Relaxed structures: Fm-3m Li2S(110) on Pnma CsPbBr3(010)

6 cells of Li2S(110) on 2 of CsPbBr3(010), with [1-10] along [101]; the film is strained by +3.5% and −4.9% in the plane and +0.4% along its normal. The learned potential PET-MAD placed the film on the substrate, for up to three pairs of terminations. DFT then relaxed up to 6 Å on each side of the interface, with the rest of the substrate held and the rest of the film rigid, and the same atoms of each slab alone.

The interface (48 Br, 16 Cs, 108 Li, 16 Pb and 54 S atoms), relaxed in r2SCAN+rVV10:
242
Lattice="7.9385 8.429 0 -7.9385 8.429 0 0 0 53.76" pbc="T T F"
Br 3.622 4.257 7.195
Br -7.605 8.458 7.19
Br 0.334 8.458 7.19
Br 3.622 12.686 7.195
Cs -0.029 3.66 7.477
Cs -3.928 7.874 7.477
Cs 4.011 7.874 7.477
Cs -0.029 12.089 7.477
Br -1.514 5.88 9.799
Br -2.453 10.093 9.796
Br 5.485 10.093 9.796
Br -1.514 14.309 9.799
Pb 3.96 4.213 10.117
Pb -7.927 8.424 10.114
Pb 0.011 8.424 10.114
Pb 3.96 12.642 10.117
Br 1.503 2.573 10.587
Br -5.47 6.785 10.586
Br 2.468 6.785 10.586
Br 1.503 11.002 10.587
Br -3.457 4.184 13.149
Cs 0.179 4.796 13.149
Br -0.513 8.398 13.149
Br 7.426 8.398 13.149
Cs -4.148 9.011 13.149
Cs 3.791 9.011 13.149
Br -3.457 12.613 13.149
Cs 0.179 13.225 13.149
Br 1.507 2.561 15.68
Br -5.476 6.776 15.68
Br 2.463 6.776 15.68
Br 1.507 10.99 15.68
Pb 0 0 16.088
Pb -3.969 4.215 16.088
Pb 3.969 4.215 16.088
Pb 0 8.429 16.088
Br -1.507 5.868 16.496
Br -2.463 10.082 16.496
Br 5.476 10.082 16.496
Br -1.507 14.297 16.496
Cs -0.179 3.633 19.027
Br 3.457 4.245 19.027
Cs -3.791 7.847 19.027
Cs 4.148 7.847 19.027
Br -7.426 8.46 19.027
Br 0.513 8.46 19.027
Cs -0.179 12.062 19.027
Br 3.457 12.674 19.027
Br -1.507 5.868 21.558
Br -2.463 10.082 21.558
Br 5.476 10.082 21.558
Br -1.507 14.297 21.558
Pb 0 0 21.966
Pb -3.969 4.215 21.966
Pb 3.969 4.215 21.966
Pb 0 8.429 21.966
Br 1.507 2.561 22.375
Br -5.476 6.776 22.375
Br 2.463 6.776 22.375
Br 1.507 10.99 22.375
Cs 0.186 13.327 24.739
Cs -0.095 4.638 24.75
Cs -4.011 8.924 24.81
Cs 3.898 9.011 24.778
Br -0.484 8.184 24.889
Br -3.299 12.634 24.851
Br -3.659 4.396 24.98
Br 7.462 8.411 25.004
Br 1.81 2.522 26.803
Br 1.589 10.837 26.826
Pb -3.781 12.687 27.931
Pb 0.251 8.363 27.957
Pb 0.096 0.673 28.109
Pb 3.388 12.668 28.059
Br 3.168 7.935 28.393
Br -3.043 9.845 28.438
Br -0.888 12.955 28.402
Br 0.341 5.442 28.453
Br -5.812 7.001 28.549
Br -2.22 2.536 28.563
Li 0.134 11.423 30.326
Li 1.433 4.264 30.441
Li 4.192 7.107 30.527
Li -2.46 8.457 30.518
Li 2.335 9.334 30.48
Li -4.432 10.591 30.514
S 1.132 1.812 30.576
S 3.819 4.632 30.645
Li -0.495 6.413 30.604
S -0.052 8.915 30.621
S 2.536 11.793 30.581
Li -1.744 13.65 30.6
Li -3.002 3.742 30.733
Li -5.074 5.811 30.734
S -2.788 6.088 30.697
S 6.503 7.577 30.689
Li -7.055 7.819 30.747
Li -1.236 1.497 30.756
S -0.786 12.43 32.543
Li 0.233 2.941 32.605
S 0.543 5.377 32.577
Li 2.869 5.752 32.592
Li -3.708 7.155 32.637
Li 0.87 7.831 32.586
S 3.193 8.216 32.559
Li -5.782 9.248 32.62
S -3.431 9.598 32.559
Li -1.077 9.996 32.567
Li 3.483 10.669 32.616
Li -3.121 12.026 32.584
Li 1.537 12.79 32.605
Li -0.506 14.903 32.641
S -2.12 2.608 32.67
Li -1.812 5.082 32.66
S -6.08 6.803 32.671
Li 5.527 8.548 32.652
Li -1.149 1.532 34.64
S 1.201 1.888 34.619
Li -3.078 3.66 34.644
Li 1.494 4.341 34.61
S 3.846 4.692 34.608
Li -5.114 5.743 34.639
Li -0.413 6.458 34.613
Li 4.134 7.147 34.612
Li -7.046 7.867 34.644
Li -2.47 8.563 34.61
S -0.123 8.914 34.599
Li 2.226 9.263 34.604
Li -4.385 10.667 34.605
Li 0.16 11.37 34.599
S 2.512 11.721 34.614
Li -1.746 13.473 34.604
S -2.766 6.11 34.662
S 6.483 7.504 34.655
S -2.112 2.59 36.636
Li 0.235 2.942 36.638
Li -1.81 5.046 36.636
S 0.535 5.4 36.636
Li 2.881 5.752 36.638
S -6.081 6.805 36.636
Li -3.734 7.157 36.638
Li 0.836 7.856 36.636
S 3.181 8.21 36.636
Li 5.527 8.562 36.638
Li -5.779 9.261 36.636
S -3.435 9.614 36.636
Li -1.088 9.966 36.638
Li 3.482 10.666 36.636
Li -3.133 12.071 36.636
S -0.789 12.424 36.636
Li 1.558 12.776 36.638
Li -0.487 14.88 36.636
Li -1.149 1.534 38.646
S 1.196 1.888 38.646
Li -3.073 3.645 38.647
Li 1.498 4.344 38.646
S 3.842 4.698 38.646
Li -5.118 5.749 38.646
S -2.773 6.102 38.646
Li -0.427 6.454 38.647
Li 4.144 7.154 38.646
S 6.488 7.507 38.646
Li -7.042 7.859 38.647
Li -2.472 8.559 38.646
S -0.127 8.912 38.646
Li 2.219 9.264 38.647
Li -4.396 10.669 38.647
Li 0.174 11.368 38.646
S 2.519 11.722 38.646
Li -1.75 13.479 38.647
S -2.112 2.59 40.656
Li 0.235 2.942 40.657
Li -1.81 5.046 40.656
S 0.535 5.4 40.656
Li 2.881 5.752 40.657
S -6.081 6.805 40.656
Li -3.734 7.157 40.657
Li 0.836 7.856 40.656
S 3.181 8.21 40.656
Li 5.527 8.562 40.657
Li -5.779 9.261 40.656
S -3.435 9.614 40.656
Li -1.088 9.966 40.657
Li 3.482 10.666 40.656
Li -3.133 12.071 40.656
S -0.789 12.424 40.656
Li 1.558 12.776 40.657
Li -0.487 14.88 40.656
S 1.197 1.887 42.633
S 3.843 4.697 42.633
S -2.772 6.102 42.633
S 6.489 7.507 42.633
S -0.126 8.912 42.633
S 2.52 11.721 42.633
Li -1.152 1.53 42.654
Li -3.068 3.648 42.657
Li 1.495 4.34 42.654
Li -5.121 5.744 42.654
Li -0.422 6.458 42.657
Li 4.141 7.149 42.654
Li -7.038 7.862 42.657
Li -2.475 8.554 42.654
Li 2.224 9.267 42.657
Li -4.391 10.672 42.657
Li 0.171 11.364 42.654
Li -1.745 13.482 42.657
Li 0.242 2.922 44.643
Li -1.816 5.066 44.644
Li 2.888 5.731 44.643
Li -3.728 7.136 44.643
Li 0.83 7.875 44.644
Li 5.534 8.541 44.643
Li -5.785 9.28 44.644
Li -1.081 9.946 44.643
Li 3.476 10.685 44.644
Li -3.139 12.09 44.644
Li 1.565 12.756 44.643
Li -0.493 14.9 44.644
S -2.11 2.589 44.702
S 0.536 5.399 44.702
S -6.079 6.803 44.702
S 3.182 8.208 44.702
S -3.433 9.613 44.702
S -0.787 12.423 44.702
Li -1.052 1.387 46.569
S 1.2 1.887 46.613
Li -3.16 3.787 46.575
Li 1.594 4.197 46.569
S 3.846 4.696 46.613
Li -5.021 5.602 46.569
S -2.769 6.101 46.613
Li -0.514 6.597 46.575
Li 4.24 7.007 46.569
S 6.492 7.506 46.613
Li -7.129 8.002 46.575
Li -2.375 8.411 46.569
S -0.123 8.911 46.613
Li 2.132 9.406 46.575
Li -4.483 10.811 46.575
Li 0.271 11.221 46.569
S 2.523 11.72 46.613
Li -1.837 13.621 46.575

The strained slab of Fm-3m Li2S(110) alone (108 Li and 54 S atoms), relaxed in r2SCAN+rVV10:
162
Lattice="7.9385 8.429 0 -7.9385 8.429 0 0 0 30.24" pbc="T T F"
Li -1.053 1.392 7.203
S 1.2 1.891 7.156
Li -3.158 3.789 7.194
Li 1.593 4.202 7.202
S 3.847 4.701 7.155
Li -5.021 5.604 7.198
S -2.768 6.102 7.156
Li -0.511 6.599 7.194
Li 4.239 7.011 7.2
S 6.493 7.511 7.156
Li -7.128 8.008 7.191
Li -2.374 8.413 7.199
S -0.122 8.913 7.155
Li 2.134 9.41 7.193
Li -4.482 10.816 7.192
Li 0.272 11.224 7.2
S 2.525 11.723 7.155
Li -1.836 13.626 7.195
S -2.109 2.592 9.067
Li 0.24 2.927 9.124
Li -1.812 5.066 9.124
S 0.537 5.402 9.066
Li 2.887 5.737 9.124
S -6.079 6.806 9.064
Li -3.729 7.141 9.122
Li 0.833 7.876 9.123
S 3.183 8.211 9.066
Li 5.532 8.546 9.125
Li -5.781 9.28 9.122
S -3.432 9.616 9.064
Li -1.083 9.95 9.123
Li 3.479 10.686 9.123
Li -3.135 12.09 9.122
S -0.786 12.425 9.065
Li 1.564 12.761 9.123
Li -0.489 14.9 9.122
Li -1.151 1.533 11.113
S 1.198 1.89 11.133
Li -3.068 3.649 11.109
Li 1.495 4.343 11.112
S 3.844 4.699 11.133
Li -5.121 5.748 11.112
S -2.772 6.105 11.133
Li -0.423 6.461 11.109
Li 4.141 7.152 11.112
S 6.49 7.509 11.133
Li -7.037 7.865 11.109
Li -2.475 8.558 11.111
S -0.126 8.914 11.133
Li 2.224 9.269 11.109
Li -4.391 10.674 11.109
Li 0.171 11.368 11.111
S 2.52 11.724 11.133
Li -1.744 13.482 11.108
S -2.111 2.593 13.108
Li 0.235 2.945 13.109
Li -1.81 5.049 13.108
S 0.535 5.402 13.108
Li 2.882 5.755 13.109
S -6.08 6.807 13.108
Li -3.734 7.159 13.109
Li 0.836 7.859 13.108
S 3.181 8.212 13.108
Li 5.528 8.564 13.109
Li -5.779 9.263 13.108
S -3.434 9.617 13.108
Li -1.088 9.969 13.109
Li 3.483 10.668 13.108
Li -3.133 12.073 13.108
S -0.788 12.427 13.108
Li 1.558 12.779 13.109
Li -0.487 14.883 13.108
Li -1.148 1.537 15.118
S 1.197 1.89 15.118
Li -3.072 3.647 15.119
Li 1.498 4.346 15.118
S 3.843 4.7 15.118
Li -5.117 5.751 15.118
S -2.773 6.105 15.118
Li -0.426 6.457 15.119
Li 4.144 7.156 15.118
S 6.489 7.51 15.118
Li -7.042 7.862 15.119
Li -2.471 8.561 15.118
S -0.126 8.915 15.118
Li 2.22 9.267 15.119
Li -4.395 10.671 15.119
Li 0.175 11.371 15.118
S 2.52 11.724 15.118
Li -1.749 13.481 15.119
S -2.111 2.593 17.128
Li 0.235 2.945 17.129
Li -1.81 5.049 17.128
S 0.535 5.402 17.128
Li 2.882 5.755 17.129
S -6.08 6.807 17.128
Li -3.734 7.159 17.129
Li 0.836 7.859 17.128
S 3.181 8.212 17.128
Li 5.528 8.564 17.129
Li -5.779 9.263 17.128
S -3.434 9.617 17.128
Li -1.088 9.969 17.129
Li 3.483 10.668 17.128
Li -3.133 12.073 17.128
S -0.788 12.427 17.128
Li 1.558 12.779 17.129
Li -0.487 14.883 17.128
Li -1.151 1.532 19.126
S 1.198 1.89 19.104
Li -3.068 3.651 19.129
Li 1.495 4.342 19.126
S 3.844 4.7 19.104
Li -5.12 5.747 19.126
S -2.772 6.104 19.104
Li -0.422 6.46 19.129
Li 4.141 7.152 19.126
S 6.49 7.509 19.104
Li -7.037 7.865 19.129
Li -2.474 8.556 19.126
S -0.126 8.914 19.104
Li 2.224 9.27 19.129
Li -4.391 10.675 19.129
Li 0.172 11.366 19.126
S 2.521 11.724 19.104
Li -1.745 13.484 19.129
Li 0.242 2.924 21.115
Li -1.816 5.068 21.116
Li 2.888 5.734 21.115
Li -3.727 7.139 21.115
Li 0.83 7.878 21.116
Li 5.535 8.544 21.115
Li -5.785 9.283 21.116
Li -1.081 9.948 21.115
Li 3.477 10.688 21.116
Li -3.139 12.092 21.116
Li 1.565 12.758 21.115
Li -0.493 14.902 21.116
S -2.11 2.591 21.174
S 0.537 5.401 21.174
S -6.079 6.806 21.174
S 3.183 8.211 21.174
S -3.433 9.616 21.174
S -0.786 12.425 21.174
Li -1.051 1.39 23.041
Li -3.159 3.79 23.047
Li 1.595 4.199 23.041
Li -5.021 5.604 23.041
Li -0.513 6.599 23.047
Li 4.241 7.009 23.041
Li -7.129 8.004 23.047
Li -2.374 8.414 23.041
Li 2.133 9.409 23.047
Li -4.482 10.814 23.047
Li 0.272 11.223 23.041
Li -1.836 13.623 23.047
S 1.201 1.889 23.085
S 3.847 4.699 23.085
S -2.769 6.104 23.085
S 6.493 7.509 23.085
S -0.122 8.913 23.085
S 2.524 11.723 23.085

The interface (48 Br, 16 Cs, 108 Li, 16 Pb and 54 S atoms), relaxed in r2SCAN+rVV10:
242
Lattice="7.9385 8.429 0 -7.9385 8.429 0 0 0 53.76" pbc="T T F"
Br 1.505 2.503 7.303
Br -5.462 6.724 7.303
Br 2.477 6.724 7.303
Br 1.505 10.932 7.303
Pb 0.044 8.354 7.525
Pb -4.011 12.571 7.525
Pb 3.928 12.571 7.525
Pb 0.044 16.783 7.525
Br -1.63 5.936 8.091
Br -2.333 10.151 8.084
Br 5.606 10.151 8.084
Br -1.63 14.365 8.091
Cs -0.17 3.653 10.402
Br 3.457 4.221 10.355
Cs -3.786 7.87 10.4
Cs 4.153 7.87 10.4
Br -7.423 8.433 10.351
Br 0.515 8.433 10.351
Cs -0.171 12.082 10.402
Br 3.457 12.65 10.355
Br -1.507 5.868 12.948
Br -2.463 10.082 12.948
Br 5.476 10.082 12.948
Br -1.507 14.297 12.948
Pb 0 0 13.356
Pb -3.969 4.215 13.356
Pb 3.969 4.215 13.356
Pb 0 8.429 13.356
Br 1.507 2.561 13.764
Br -5.476 6.776 13.764
Br 2.463 6.776 13.764
Br 1.507 10.99 13.764
Br -3.457 4.184 16.295
Cs 0.179 4.796 16.295
Br -0.513 8.398 16.295
Br 7.426 8.398 16.295
Cs -4.148 9.011 16.295
Cs 3.791 9.011 16.295
Br -3.457 12.613 16.295
Cs 0.179 13.225 16.295
Br 1.507 2.561 18.826
Br -5.476 6.776 18.826
Br 2.463 6.776 18.826
Br 1.507 10.99 18.826
Pb 0 0 19.234
Pb -3.969 4.215 19.234
Pb 3.969 4.215 19.234
Pb 0 8.429 19.234
Br -1.507 5.868 19.643
Br -2.463 10.082 19.643
Br 5.476 10.082 19.643
Br -1.507 14.297 19.643
Cs -0.179 3.633 22.174
Br 3.457 4.245 22.174
Cs -3.791 7.847 22.174
Cs 4.148 7.847 22.174
Br -7.426 8.46 22.174
Br 0.513 8.46 22.174
Cs -0.179 12.062 22.174
Br 3.457 12.674 22.174
Br -1.801 5.966 24.548
Br -2.146 10.229 24.669
Br 5.724 10.192 24.671
Br -1.854 14.448 24.779
Br 1.856 2.059 24.914
Br 1.998 14.627 25.133
Pb -0.002 16.72 25.125
Pb -0.014 8.232 25.195
Pb -4.015 12.455 25.154
Pb 3.941 12.498 25.171
Br 2.21 6.384 25.256
Br 1.791 10.53 25.602
Cs -0.035 4.084 27.193
Cs -3.985 8.323 27.199
Cs 4.158 8.43 27.491
Cs -0.259 12.694 27.532
Br -3.594 4.378 28.142
Br -0.494 7.724 28.136
Br -7.795 8.503 28.149
Br -4.245 12.037 28.155
Li -0.427 1.542 30.41
Li -2.393 3.507 30.411
Li 2.297 4.403 30.39
Li -4.389 5.757 30.383
Li 0.303 6.36 30.392
Li -6.385 7.709 30.404
Li -1.696 8.604 30.396
Li -3.662 10.578 30.414
S -0.047 3.944 30.489
S 2.629 6.785 30.51
S -4.046 8.171 30.49
S -1.34 10.985 30.538
S 1.223 13.758 30.538
S 5.192 9.559 30.576
Li 0.91 11.432 30.73
Li 4.865 7.236 30.775
Li 2.954 9.078 30.782
Li -0.998 13.271 30.838
Li 0.89 2.901 32.442
S -3.368 4.659 32.428
Li -1.013 4.991 32.438
Li -3.088 7.116 32.438
S -0.733 7.449 32.424
S -7.339 8.869 32.432
Li -4.99 9.207 32.443
S -4.7 11.667 32.429
Li 3.512 5.671 32.501
Li 1.593 7.743 32.516
Li 6.213 8.572 32.544
Li -0.449 9.882 32.505
S 1.918 10.267 32.528
Li 4.287 10.661 32.525
Li -2.38 11.95 32.536
Li 2.242 12.783 32.522
S -2.051 14.481 32.54
Li 0.326 14.873 32.517
Li -0.348 1.505 34.498
Li -2.41 3.61 34.496
S -0.066 3.944 34.506
Li 2.28 4.283 34.494
Li -4.316 5.717 34.494
Li 0.211 6.386 34.494
S 2.572 6.744 34.524
Li 4.918 7.117 34.528
Li -6.38 7.821 34.498
S -4.036 8.158 34.507
Li -1.691 8.495 34.492
Li 2.88 9.197 34.521
S 5.23 9.573 34.536
Li -3.757 10.598 34.499
S -1.396 10.957 34.529
Li 0.953 11.331 34.521
Li -1.086 13.411 34.527
S 1.262 13.785 34.528
Li 0.897 2.888 36.526
S -3.374 4.646 36.526
Li -1.028 4.998 36.527
Li 3.543 5.698 36.526
Li -3.073 7.102 36.526
S -0.728 7.456 36.526
Li 1.619 7.808 36.527
Li 6.189 8.507 36.526
S -7.343 8.861 36.526
Li -4.997 9.213 36.527
Li -0.427 9.912 36.526
S 1.918 10.266 36.526
Li 4.265 10.618 36.527
S -4.697 11.671 36.526
Li -2.351 12.023 36.527
Li 2.22 12.722 36.526
S -2.051 14.48 36.526
Li 0.296 14.832 36.527
Li -0.366 1.486 38.537
Li -2.411 3.59 38.536
S -0.066 3.944 38.536
Li 2.28 4.296 38.537
Li -4.335 5.701 38.537
Li 0.235 6.4 38.536
S 2.58 6.754 38.536
Li 4.926 7.106 38.537
Li -6.38 7.805 38.536
S -4.036 8.158 38.536
Li -1.689 8.51 38.537
Li 2.881 9.21 38.536
S 5.226 9.563 38.536
Li -3.734 10.614 38.536
S -1.39 10.968 38.536
Li 0.957 11.32 38.537
Li -1.088 13.424 38.536
S 1.257 13.778 38.536
Li 0.897 2.888 40.545
S -3.374 4.646 40.545
Li -1.028 4.998 40.546
Li 3.543 5.698 40.545
Li -3.073 7.102 40.545
S -0.728 7.456 40.545
Li 1.619 7.808 40.546
Li 6.189 8.507 40.545
S -7.343 8.861 40.545
Li -4.997 9.213 40.546
Li -0.427 9.912 40.545
S 1.918 10.266 40.545
Li 4.265 10.618 40.546
S -4.697 11.671 40.545
Li -2.351 12.023 40.546
Li 2.22 12.722 40.545
S -2.051 14.48 40.545
Li 0.296 14.832 40.546
Li -0.361 1.49 42.546
Li -2.414 3.586 42.544
S -0.065 3.943 42.522
Li 2.285 4.299 42.546
Li -4.331 5.704 42.546
Li 0.232 6.396 42.544
S 2.581 6.753 42.522
Li 4.931 7.109 42.546
Li -6.383 7.8 42.544
S -4.035 8.158 42.522
Li -1.685 8.514 42.546
Li 2.878 9.205 42.544
S 5.227 9.563 42.522
Li -3.737 10.61 42.544
S -1.389 10.968 42.522
Li 0.962 11.323 42.546
Li -1.091 13.42 42.544
S 1.258 13.777 42.522
Li 0.891 2.907 44.533
Li -1.021 4.978 44.532
Li 3.537 5.717 44.533
Li -3.079 7.122 44.533
Li 1.625 7.787 44.532
Li 6.183 8.527 44.533
Li -4.99 9.192 44.532
Li -0.433 9.931 44.533
Li 4.271 10.597 44.532
Li -2.344 12.002 44.532
Li 2.214 12.741 44.533
Li 0.302 14.812 44.532
S -3.373 4.645 44.592
S -0.726 7.455 44.592
S -7.342 8.86 44.592
S 1.92 10.264 44.592
S -4.696 11.669 44.592
S -2.049 14.479 44.592
Li -0.453 1.629 46.465
Li -2.314 3.443 46.458
S -0.062 3.943 46.502
Li 2.193 4.438 46.465
Li -4.422 5.843 46.465
Li 0.332 6.253 46.458
S 2.584 6.752 46.502
Li 4.839 7.248 46.465
Li -6.284 7.658 46.458
S -4.032 8.157 46.502
Li -1.776 8.653 46.465
Li 2.978 9.062 46.458
S 5.23 9.562 46.502
Li -3.637 10.467 46.458
S -1.385 10.967 46.502
Li 0.87 11.462 46.465
Li -0.991 13.277 46.458
S 1.261 13.777 46.502
